Relaxed structures from a DFT study of NiCp2 adsorbed on hydroxylated α-Al2O3(0001), with 15.3 bridging OH per nm²

They can include metastable forms and reference structures, such as a clean host or a free molecule. Learned potentials proposed many of the starting structures, and made any amorphous part.

The free adsorbate (C10H10Ni, net moment 2 μB), relaxed in r2SCAN+rVV10:
21
C10H10Ni
Ni 0 0 0
C 1.997 0.731 -0.421
C 2.074 -0.293 0.561
C 1.573 -1.491 -0.015
C 1.188 -1.208 -1.353
C 1.45 0.166 -1.603
H 2.289 1.761 -0.287
H 2.434 -0.177 1.571
H 1.487 -2.445 0.481
H 0.758 -1.909 -2.051
H 1.253 0.691 -2.525
C -2.125 -0.368 -0.222
C -1.862 1.006 -0.47
C -1.315 1.569 0.714
C -1.24 0.543 1.694
C -1.741 -0.654 1.115
H -2.531 -1.073 -0.93
H -2.032 1.527 -1.399
H -0.998 2.592 0.842
H -0.855 0.65 2.696
H -1.804 -1.615 1.601

A slab (Al49C10H31NiO84, net moment 2 μB), relaxed in r2SCAN+rVV10 with the first 35 atoms held:
175
Lattice="12.5758 0 0 -6.2879 10.891 0 0 0 28" pbc="T T F"
Al 0.001 0 5
Al 8.085 1.556 5
Al 3.594 3.112 5
Al -0.897 4.668 5
Al 7.187 6.224 5
Al 2.696 7.78 5
Al -1.796 9.335 5
O 11.002 0.59 5.137
O 1.299 1.069 5.137
O 3.871 1.453 5.137
O 6.511 2.146 5.137
O 9.383 2.625 5.137
O -0.621 3.009 5.137
O 2.019 3.702 5.137
O 4.892 4.181 5.137
O 7.464 4.565 5.137
O -2.472 5.258 5.137
O 0.401 5.737 5.137
O 2.972 6.121 5.137
O 5.612 6.814 5.137
O -4.091 7.293 5.137
O -1.519 7.677 5.137
O 1.121 8.369 5.137
O 3.994 8.848 5.137
O 6.565 9.233 5.137
O -3.37 9.925 5.137
O -0.498 10.404 5.137
O 2.074 10.789 5.137
Al 5.391 1.038 6.002
Al 0.899 2.594 6.002
Al 8.984 4.149 6.002
Al 4.492 5.705 6.002
Al 0.001 7.261 6.002
Al -4.49 8.817 6.002
Al 3.594 10.373 6.002
Al 2.696 0.519 6.281
Al 10.78 2.075 6.281
Al 6.289 3.631 6.281
Al 1.797 5.187 6.282
Al -2.694 6.742 6.281
Al 5.39 8.298 6.281
Al 0.899 9.854 6.281
O 4.275 0.066 7.281
O 6.789 0.559 7.278
O 9.597 0.933 7.279
O -0.217 1.621 7.28
O 2.298 2.116 7.278
O 5.106 2.489 7.279
O 7.868 3.177 7.281
O 10.382 3.671 7.278
O 0.615 4.045 7.279
O 3.377 4.732 7.282
O 5.89 5.227 7.278
O 8.699 5.601 7.279
O -1.114 6.289 7.281
O 1.399 6.782 7.279
O 4.208 7.156 7.28
O 6.97 7.845 7.281
O -3.092 8.339 7.278
O -0.283 8.712 7.279
O 2.479 9.4 7.281
O 4.992 9.894 7.277
O -4.775 10.268 7.278
Al -6.287 10.89 8.148
Al 8.085 1.555 8.151
Al 3.595 3.11 8.153
Al -0.897 4.666 8.152
Al 7.187 6.222 8.151
Al 2.696 7.777 8.152
Al -1.795 9.334 8.15
Al 5.387 1.038 8.612
Al 0.896 2.595 8.611
Al 8.981 4.151 8.612
Al 4.488 5.705 8.612
Al -0.002 7.261 8.613
Al -4.492 8.817 8.611
Al 3.589 10.373 8.611
O 8.361 0.121 9.466
O 11.182 0.475 9.467
O 1.114 0.964 9.461
O 3.869 1.677 9.465
O 6.694 2.033 9.468
O 9.196 2.521 9.465
O -0.624 3.234 9.461
O 2.202 3.588 9.473
O 4.705 4.076 9.468
O 7.461 4.788 9.464
O -2.289 5.146 9.468
O 0.215 5.632 9.468
O 2.971 6.344 9.466
O 5.795 6.701 9.469
O 8.298 7.186 9.465
O -1.522 7.9 9.462
O 1.306 8.257 9.469
O 3.807 8.745 9.467
O 6.564 9.456 9.461
O -3.188 9.814 9.47
O -0.683 10.298 9.466
Al 2.694 0.518 10.39
Al 10.778 2.074 10.385
Al 6.29 3.629 10.388
Al 1.798 5.185 10.392
Al -2.693 6.74 10.392
Al 5.389 8.297 10.383
Al 0.9 9.852 10.39
Al 12.555 0.02 10.713
Al 8.062 1.575 10.722
Al 3.573 3.133 10.726
Al -0.921 4.688 10.723
Al 7.166 6.242 10.721
Al 2.674 7.799 10.724
Al -1.815 9.351 10.718
O 6.935 0.443 11.609
H 4.836 0.598 11.639
O 9.601 1.104 11.58
O -0.42 1.55 11.599
O 2.457 1.997 11.621
H 0.323 2.175 11.61
O 5.116 2.656 11.569
O 7.663 3.098 11.627
O -2.045 3.555 11.611
H 8.416 3.712 11.65
O 0.619 4.21 11.574
O 3.171 4.654 11.631
O 6.041 5.113 11.613
O 8.705 5.769 11.57
O -1.324 6.208 11.627
O 1.549 6.666 11.612
O 4.217 7.328 11.573
O 6.772 7.773 11.618
O -2.95 8.228 11.599
H 7.529 8.386 11.602
O -0.277 8.876 11.566
O 2.272 9.32 11.631
O 5.153 9.779 11.622
O -4.774 10.449 11.577
O -2.209 10.878 11.622
H 3.924 5.269 11.655
H -0.576 6.829 11.656
H 3.022 9.938 11.661
H 7.323 0.16 12.441
H 2.869 1.69 12.433
H -1.656 3.281 12.446
H 6.438 4.827 12.439
H 1.941 6.384 12.442
H 5.586 9.475 12.425
H 9.736 1.419 12.475
H 5.284 2.913 12.475
H 0.767 4.484 12.479
H 8.885 6.007 12.479
H 4.369 7.61 12.474
H -2.615 7.968 12.46
H -0.108 9.106 12.479
H -4.672 10.722 12.492
H -2.915 10.097 13.637
H 1.028 2.102 13.749
H 11.558 0.393 13.773
H 7.587 8.372 13.765
C -3.378 9.721 14.541
C 0.587 1.67 14.635
C -4.471 8.808 14.608
C 12.071 0.758 14.651
Ni -5.05 10.687 15.54
C -3.006 10.051 15.874
C 11.794 0.431 16.006
C 0.983 1.904 15.979
C -4.767 8.58 15.98
H -2.22 10.733 16.16
H 1.795 2.539 16.301
H 7.02 7.95 16.361
H 4.743 10.641 16.352
C 0.136 1.141 16.827
C -3.861 9.346 16.761
H -3.843 9.401 17.839
H 0.193 1.093 17.904

A slab (Al49C10H31NiO84, net moment 2 μB), relaxed in r2SCAN+rVV10 with the first 35 atoms held:
175
Lattice="12.5758 0 0 -6.2879 10.891 0 0 0 28" pbc="T T F"
Al 0.001 0 5
Al 8.085 1.556 5
Al 3.594 3.112 5
Al -0.897 4.668 5
Al 7.187 6.224 5
Al 2.696 7.78 5
Al -1.796 9.335 5
O 11.002 0.59 5.137
O 1.299 1.069 5.137
O 3.871 1.453 5.137
O 6.511 2.146 5.137
O 9.383 2.625 5.137
O -0.621 3.009 5.137
O 2.019 3.702 5.137
O 4.892 4.181 5.137
O 7.464 4.565 5.137
O -2.472 5.258 5.137
O 0.401 5.737 5.137
O 2.972 6.121 5.137
O 5.612 6.814 5.137
O -4.091 7.293 5.137
O -1.519 7.677 5.137
O 1.121 8.369 5.137
O 3.994 8.848 5.137
O 6.565 9.233 5.137
O -3.37 9.925 5.137
O -0.498 10.404 5.137
O 2.074 10.789 5.137
Al 5.391 1.038 6.002
Al 0.899 2.594 6.002
Al 8.984 4.149 6.002
Al 4.492 5.705 6.002
Al 0.001 7.261 6.002
Al -4.49 8.817 6.002
Al 3.594 10.373 6.002
Al 2.696 0.519 6.281
Al 10.78 2.075 6.28
Al 6.288 3.631 6.281
Al 1.798 5.187 6.281
Al -2.694 6.743 6.281
Al 5.39 8.298 6.281
Al 0.899 9.854 6.281
O 4.275 0.066 7.282
O 6.789 0.559 7.278
O 9.597 0.933 7.278
O -0.217 1.621 7.28
O 2.298 2.116 7.278
O 5.106 2.489 7.279
O 7.868 3.178 7.28
O 10.382 3.671 7.277
O 0.615 4.045 7.278
O 3.376 4.733 7.282
O 5.89 5.227 7.278
O 8.699 5.601 7.279
O -1.114 6.29 7.28
O 1.399 6.783 7.279
O 4.207 7.157 7.279
O 6.97 7.845 7.281
O -3.092 8.338 7.279
O -0.284 8.713 7.28
O 2.478 9.401 7.282
O 4.992 9.894 7.278
O -4.775 10.268 7.278
Al 8.085 1.556 8.149
Al -0.897 4.667 8.148
Al -6.287 10.889 8.149
Al 3.595 3.111 8.152
Al 7.187 6.222 8.151
Al 2.696 7.778 8.152
Al -1.796 9.334 8.153
Al 5.386 1.038 8.612
Al 0.896 2.594 8.61
Al 8.98 4.152 8.61
Al 4.488 5.707 8.612
Al -0.003 7.264 8.612
Al -4.494 8.817 8.612
Al 3.59 10.373 8.611
O 8.361 0.122 9.467
O 11.181 0.476 9.468
O 1.114 0.963 9.461
O 3.868 1.678 9.466
O 6.693 2.034 9.467
O 9.196 2.521 9.463
O -0.623 3.235 9.459
O 2.201 3.589 9.472
O 4.704 4.077 9.466
O 7.46 4.788 9.463
O -2.29 5.148 9.467
O 0.216 5.633 9.464
O 2.97 6.346 9.465
O 5.795 6.702 9.468
O 8.298 7.187 9.466
O -1.522 7.9 9.465
O 1.304 8.258 9.47
O 3.807 8.745 9.468
O 6.562 9.456 9.463
O -3.188 9.813 9.469
O -0.684 10.3 9.468
Al 2.695 0.517 10.39
Al 10.78 2.075 10.385
Al 6.286 3.63 10.386
Al 1.799 5.187 10.388
Al -2.696 6.742 10.391
Al 5.39 8.298 10.388
Al 0.899 9.854 10.39
Al 12.555 0.018 10.717
Al 8.062 1.575 10.716
Al 3.57 3.132 10.725
Al -0.918 4.686 10.713
Al 7.163 6.245 10.722
Al 2.673 7.802 10.724
Al -1.819 9.355 10.725
O 6.938 0.447 11.612
O 9.598 1.115 11.588
O -0.417 1.549 11.597
O 2.447 2 11.616
H 0.333 2.167 11.609
O 5.113 2.657 11.571
O 7.669 3.105 11.618
O -2.042 3.558 11.603
H 8.414 3.73 11.603
O 0.619 4.216 11.574
O 3.171 4.655 11.629
O 6.039 5.112 11.61
H 3.925 5.269 11.65
O 8.703 5.77 11.571
O -1.314 6.21 11.622
O 1.55 6.667 11.614
H -0.565 6.83 11.643
O 4.214 7.326 11.57
O 6.762 7.767 11.626
O -2.947 8.223 11.606
O -0.277 8.879 11.57
O 2.271 9.322 11.632
O 5.146 9.782 11.619
O -4.771 10.439 11.571
O -2.219 10.877 11.629
H 4.822 0.6 11.652
H 7.517 8.379 11.651
H 3.025 9.935 11.664
H 7.339 0.162 12.437
H 2.842 1.706 12.44
H 6.425 4.84 12.446
H 1.954 6.38 12.436
H 5.56 9.486 12.434
H 9.716 1.461 12.475
H 5.272 2.924 12.476
H -1.672 3.291 12.45
H 0.755 4.515 12.474
H 8.841 6.003 12.49
H 4.384 7.583 12.476
H -2.587 7.95 12.453
H -0.111 9.135 12.476
H -4.618 10.697 12.48
H -1.844 5.298 13.646
H 8.723 3.498 13.746
H 11.294 0.74 13.818
H 0.679 2.542 13.773
C -2.294 4.894 14.545
C 9.223 3.94 14.596
C 11.707 1.226 14.689
C 0.182 2.185 14.662
Ni -1.59 3.1 15.547
C -1.937 5.219 15.883
C 11.338 1.019 16.046
C 0.461 2.568 16.002
C 8.934 3.681 15.964
H -1.155 5.9 16.181
H 8.192 2.989 16.334
H 1.197 3.292 16.315
H 10.559 0.361 16.399
C 9.808 4.47 16.758
C -0.416 1.847 16.857
H 9.849 4.481 17.836
H -0.464 1.932 17.932

A slab (Al49C10H31NiO84, net moment 2 μB), relaxed in r2SCAN+rVV10 with the first 35 atoms held:
175
Lattice="12.5758 0 0 -6.2879 10.891 0 0 0 28" pbc="T T F"
Al 0.001 0 5
Al 8.085 1.556 5
Al 3.594 3.112 5
Al -0.897 4.668 5
Al 7.187 6.224 5
Al 2.696 7.78 5
Al -1.796 9.335 5
O 11.002 0.59 5.137
O 1.299 1.069 5.137
O 3.871 1.453 5.137
O 6.511 2.146 5.137
O 9.383 2.625 5.137
O -0.621 3.009 5.137
O 2.019 3.702 5.137
O 4.892 4.181 5.137
O 7.464 4.565 5.137
O -2.472 5.258 5.137
O 0.401 5.737 5.137
O 2.972 6.121 5.137
O 5.612 6.814 5.137
O -4.091 7.293 5.137
O -1.519 7.677 5.137
O 1.121 8.369 5.137
O 3.994 8.848 5.137
O 6.565 9.233 5.137
O -3.37 9.925 5.137
O -0.498 10.404 5.137
O 2.074 10.789 5.137
Al 5.391 1.038 6.002
Al 0.899 2.594 6.002
Al 8.984 4.149 6.002
Al 4.492 5.705 6.002
Al 0.001 7.261 6.002
Al -4.49 8.817 6.002
Al 3.594 10.373 6.002
Al 2.694 0.521 6.281
Al 10.781 2.075 6.282
Al 6.289 3.63 6.281
Al 1.797 5.187 6.282
Al -2.694 6.742 6.281
Al 5.39 8.299 6.282
Al 0.9 9.854 6.281
O 4.275 0.067 7.279
O 6.791 0.559 7.276
O 9.601 0.931 7.279
O -0.217 1.623 7.28
O 2.298 2.117 7.275
O 5.109 2.489 7.276
O 7.87 3.175 7.282
O 10.382 3.672 7.278
O 0.614 4.047 7.278
O 3.378 4.734 7.28
O 5.891 5.226 7.277
O 8.699 5.601 7.28
O -1.116 6.291 7.284
O 1.398 6.783 7.28
O 4.209 7.156 7.28
O 6.971 7.843 7.281
O -3.093 8.338 7.28
O -0.285 8.711 7.279
O 2.48 9.399 7.282
O 4.995 9.893 7.28
O -4.776 10.267 7.28
Al 3.595 3.111 8.149
Al 7.185 6.221 8.147
Al -1.797 9.338 8.144
Al 0.002 0.003 8.158
Al 8.09 1.55 8.152
Al -0.897 4.666 8.155
Al 2.696 7.777 8.153
Al 5.391 1.04 8.607
Al 0.896 2.599 8.613
Al 8.983 4.144 8.611
Al 4.486 5.704 8.611
Al -0.004 7.263 8.614
Al -4.494 8.819 8.608
Al 3.599 10.37 8.615
O 8.366 0.117 9.465
O 11.196 0.467 9.471
O 1.112 0.966 9.458
O 3.873 1.688 9.451
O 6.699 2.026 9.47
O 9.204 2.516 9.468
O -0.623 3.238 9.463
O 2.204 3.6 9.463
O 4.712 4.076 9.464
O 7.46 4.778 9.462
O -2.292 5.147 9.467
O 0.207 5.636 9.471
O 2.968 6.346 9.464
O 5.795 6.694 9.47
O 8.291 7.187 9.473
O -1.53 7.906 9.472
O 1.303 8.258 9.47
O 3.812 8.741 9.472
O 6.571 9.441 9.474
O -3.191 9.819 9.469
O -0.674 10.296 9.452
Al 2.698 0.554 10.39
Al 10.796 2.067 10.388
Al 6.291 3.609 10.389
Al 1.792 5.189 10.395
Al -2.704 6.743 10.375
Al 5.395 8.291 10.395
Al 0.905 9.85 10.391
Al 0.011 0.004 10.737
Al 8.077 1.567 10.724
Al 3.578 3.141 10.719
Al -0.927 4.699 10.731
Al 7.148 6.201 10.715
Al 2.676 7.798 10.726
Al -1.803 9.376 10.7
O 4.092 0.01 11.577
O 6.947 0.44 11.611
H 4.835 0.634 11.613
O 9.619 1.092 11.569
O -0.407 1.543 11.61
O 2.433 2.034 11.574
H 0.356 2.148 11.615
O 5.112 2.648 11.571
O 7.672 3.087 11.629
O -2.042 3.556 11.617
H 8.433 3.691 11.644
O 0.613 4.232 11.575
O 3.181 4.668 11.615
O 6.035 5.079 11.613
H 3.923 5.296 11.638
O 8.707 5.78 11.556
O -1.349 6.237 11.622
O 1.54 6.676 11.603
O 4.217 7.319 11.571
O -3.001 8.291 11.62
O -0.291 8.884 11.577
O 2.276 9.319 11.629
O 5.175 9.765 11.621
O -4.734 10.555 11.635
H -0.591 6.847 11.655
O 6.746 7.702 11.657
H 7.587 8.17 11.691
H 3.024 9.94 11.652
H -4.318 9.704 11.806
H 7.33 0.153 12.444
H 2.669 1.693 12.442
H -1.643 3.276 12.444
H 6.429 4.8 12.443
H 9.787 1.347 12.476
H 5.236 2.933 12.476
H 0.776 4.413 12.501
H 8.911 5.936 12.477
H 1.878 6.405 12.459
H 4.377 7.58 12.478
H -2.62 8.005 12.456
H -0.152 9.166 12.482
H 5.564 9.513 12.462
H 2.724 3.793 13.606
H -3.101 10.345 13.743
H 5.275 1.101 13.825
H 0.72 1.993 13.826
C 2.292 3.429 14.529
C 1.225 2.49 14.644
C -2.641 10.712 14.647
C 4.749 0.719 14.688
Ni 3.001 1.668 15.581
C 2.69 3.799 15.843
C 0.97 2.288 16.028
C -3.041 10.452 15.985
C 5.025 1.017 16.05
H 3.486 4.485 16.093
H -3.865 9.824 16.289
H 0.235 1.616 16.445
H 5.795 1.681 16.412
C 1.874 3.096 16.768
C 4.098 0.299 16.853
H 1.94 3.15 17.844
H 4.038 0.325 17.93

The free adsorbate (C10H10Ni, net moment 2 μB), relaxed in r2SCAN+rVV10:
21
C10H10Ni
Ni 0 0 -0.001
C -1.122 1.373 1.243
C -0.26 2.115 0.392
C -0.629 1.844 -0.952
C -1.721 0.935 -0.933
C -2.025 0.644 0.424
H -1.087 1.355 2.321
H 0.546 2.759 0.711
H -0.154 2.244 -1.834
H -2.219 0.523 -1.797
H -2.796 -0.027 0.771
C 0.562 -1.85 -0.98
C 0.287 -2.113 0.388
C 1.206 -1.365 1.173
C 2.05 -0.641 0.288
C 1.652 -0.941 -1.042
H 0.027 -2.256 -1.824
H -0.495 -2.754 0.766
H 1.246 -1.34 2.251
H 2.843 0.031 0.577
H 2.089 -0.535 -1.941
